Relaxed crystal structures

BaZn2O3 (Cmcm), relaxed in r2SCAN:
{"group": "Cmcm", "cell": {"a": 10.38, "b": 5.555, "c": 5.565}, "sites": [["Ba", "4c", 0, 0.2222, 0.25], ["Zn", "8g", 0.1895, 0.7268, 0.25], ["O", "4c", 0, 0.6991, 0.25], ["O", "8e", 0.2244, 0, 0]]}
